Relaxed structures: P-3m1 Ta2C(0001) on I-42d AgGaSe2(103)

8 cells of Ta2C(0001) on 1 of AgGaSe2(103), with [11-20] along [010]; the film is strained by −2.2% and −3.6% in the plane and +2.2% along its normal. The learned potential PET-MAD placed the film on the substrate, for up to three pairs of terminations. DFT then relaxed up to 6 Å on each side of the interface, with the rest of the substrate held and the rest of the film rigid, and the same atoms of each slab alone.

The strained slab of P-3m1 Ta2C(0001) alone (24 C and 48 Ta atoms), relaxed in r2SCAN+rVV10:
72
Lattice="5.9815 0 0 -2.9908 10.5121 0 0 0 25.92" pbc="T T F"
Ta 2.504 1.437 6.676
Ta 5.495 1.437 6.676
Ta 1.008 4.065 6.676
Ta 3.999 4.065 6.676
Ta -0.487 6.693 6.676
Ta 2.504 6.693 6.676
Ta -1.982 9.321 6.676
Ta 1.009 9.321 6.676
C 1.007 2.315 7.937
C 3.997 2.315 7.937
C -0.489 4.943 7.937
C 2.502 4.943 7.937
C -1.984 7.571 7.937
C 1.006 7.571 7.937
C -0.489 10.199 7.937
C 2.502 10.199 7.937
Ta 1.006 0.569 9.205
Ta 3.996 0.569 9.205
Ta -0.49 3.197 9.205
Ta 2.501 3.197 9.205
Ta 1.005 5.825 9.205
Ta 3.996 5.825 9.205
Ta -0.49 8.453 9.205
Ta 2.501 8.453 9.205
Ta 2.501 1.458 11.671
Ta 5.492 1.458 11.671
Ta 1.006 4.086 11.671
Ta 3.997 4.086 11.671
Ta -0.489 6.714 11.671
Ta 2.501 6.714 11.671
Ta -1.985 9.342 11.671
Ta 1.006 9.342 11.671
C 1.006 2.336 12.96
C 3.997 2.336 12.96
C -0.49 4.964 12.96
C 2.501 4.964 12.96
C -1.985 7.592 12.96
C 1.006 7.592 12.96
C -0.489 10.22 12.96
C 2.501 10.22 12.96
Ta 1.006 0.586 14.248
Ta 3.997 0.586 14.248
Ta -0.489 3.214 14.248
Ta 2.502 3.214 14.248
Ta 1.006 5.841 14.248
Ta 3.997 5.841 14.248
Ta -0.489 8.47 14.248
Ta 2.502 8.47 14.248
Ta 2.505 1.476 16.694
Ta 5.496 1.476 16.694
Ta 1.01 4.104 16.694
Ta 4.001 4.104 16.694
Ta -0.485 6.732 16.694
Ta 2.505 6.732 16.694
Ta -1.981 9.36 16.694
Ta 1.01 9.36 16.694
C 1.01 2.356 17.992
C 4 2.356 17.992
C -0.486 4.984 17.992
C 2.505 4.984 17.992
C -1.981 7.612 17.992
C 1.01 7.612 17.992
C -0.486 10.24 17.992
C 2.505 10.24 17.992
Ta 1.007 0.606 19.292
Ta 3.997 0.606 19.292
Ta -0.489 3.233 19.292
Ta 2.502 3.233 19.292
Ta 1.007 5.862 19.292
Ta 3.997 5.862 19.292
Ta -0.489 8.49 19.292
Ta 2.502 8.49 19.292

The interface (16 Ag, 24 C, 16 Ga, 32 Se and 48 Ta atoms), relaxed in r2SCAN+rVV10:
136
Lattice="5.9815 0 0 -2.9908 10.5121 0 0 0 51.84" pbc="T T F"
Se -2.026 8.369 6.54
Se 4.456 4.086 7.008
Ag -0.163 9.803 7.289
Ag -0.578 6.463 7.604
Ga -0.436 2.608 8.342
Se 4.719 0.373 8.502
Ga 3.057 8.787 8.664
Ag 3.279 4.878 9.222
Se 1.507 6.953 9.176
Se 1.344 2.982 9.876
Ag 2.841 0.858 10.348
Se -1.526 9.169 10.618
Ga 0.045 7.377 11.048
Se -1.341 5.42 11.437
Ga 0 3.457 11.842
Se 4.486 1.624 12.328
Ag 2.991 9.989 12.622
Se 1.311 8 13.011
Ag 2.991 6.01 13.401
Se 1.495 3.863 13.695
Ga 2.991 2.03 14.18
Se 1.679 0.04 14.57
Ga 0 8.562 14.959
Se -1.495 6.73 15.445
Ag 0 4.583 15.738
Se 4.302 2.593 16.128
Ag 0 0.603 16.518
Se 1.495 8.968 16.811
Ga 2.991 7.135 17.297
Se 1.679 5.146 17.686
Ga 2.991 3.156 18.076
Se 1.495 1.323 18.561
Ag 0 9.688 18.855
Se -1.679 7.698 19.245
Ag 0 5.708 19.634
Se 4.486 3.561 19.928
Ga 0 1.729 20.414
Se 1.679 10.251 20.803
Ga 2.991 8.261 21.193
Se 1.495 6.428 21.678
Ag 2.991 4.281 21.972
Se 1.311 2.291 22.362
Ag 2.991 0.301 22.751
Se -1.495 8.667 23.045
Ga 0 6.834 23.53
Se -1.311 4.844 23.92
Ga 0 2.854 24.31
Se 4.486 1.021 24.795
Ag 2.991 9.387 25.089
Se 1.381 7.303 25.429
Ag 3.22 5.466 26.047
Se 1.537 3.358 26.154
Ga 2.882 1.415 26.591
Se -1.26 9.899 26.999
Ga 0.513 8.226 27.551
Ag -0.464 4.169 27.677
Se -1.354 6.515 28.083
Se 4.551 1.802 28.329
Ag 2.428 9.684 28.278
Ga -1.602 6.23 30.421
Ga 3.929 1.848 30.576
Se 2.379 4.677 30.579
Se 0.977 0.519 30.739
Se 1.018 7.833 30.695
Ta 4.005 4.062 32.628
Ta 2.5 6.721 32.582
Ta 2.478 1.439 32.734
Ta 5.518 1.475 32.729
Ta 1.002 4.082 32.699
Ta -0.491 6.733 32.691
Ta -1.98 9.336 32.733
Ta 0.998 9.331 32.712
C -0.489 4.965 33.94
C 2.495 4.952 33.93
C 1.009 2.348 33.998
C 3.99 2.345 33.977
C -1.99 7.57 33.966
C 1.024 7.608 33.972
C -0.504 10.211 33.991
C 2.512 10.211 33.97
Ta 4 0.59 35.243
Ta -0.496 3.224 35.249
Ta 2.502 3.22 35.241
Ta 1.008 5.841 35.219
Ta 3.993 5.834 35.21
Ta 2.51 8.465 35.24
Ta 1.003 0.596 35.266
Ta -0.491 8.461 35.251
Ta 2.502 1.475 37.7
Ta 5.492 1.475 37.7
Ta 1.006 4.103 37.7
Ta 3.997 4.103 37.7
Ta -0.489 6.731 37.7
Ta 2.502 6.731 37.7
Ta -1.985 9.359 37.7
Ta 1.006 9.359 37.7
C 1.006 2.352 38.99
C 3.997 2.352 38.99
C -0.489 4.98 38.99
C 2.502 4.98 38.99
C -1.985 7.608 38.99
C 1.006 7.608 38.99
C -0.489 10.236 38.99
C 2.502 10.236 38.99
Ta 1.007 0.602 40.278
Ta 3.997 0.602 40.278
Ta -0.489 3.23 40.278
Ta 2.502 3.23 40.278
Ta 1.007 5.858 40.278
Ta 3.997 5.858 40.278
Ta -0.489 8.486 40.278
Ta 2.502 8.486 40.278
Ta 2.506 1.492 42.724
Ta 5.497 1.492 42.724
Ta 1.01 4.12 42.724
Ta 4.001 4.12 42.724
Ta -0.485 6.748 42.724
Ta 2.506 6.748 42.724
Ta -1.98 9.376 42.724
Ta 1.01 9.376 42.724
C 1.01 2.372 44.022
C 4.001 2.372 44.022
C -0.485 5 44.022
C 2.505 5 44.022
C -1.981 7.629 44.022
C 1.01 7.629 44.022
C -0.485 10.257 44.022
C 2.505 10.257 44.022
Ta 1.007 0.622 45.322
Ta 3.998 0.622 45.322
Ta -0.488 3.25 45.322
Ta 2.502 3.25 45.322
Ta 1.007 5.878 45.322
Ta 3.998 5.878 45.322
Ta -0.488 8.506 45.322
Ta 2.502 8.506 45.322
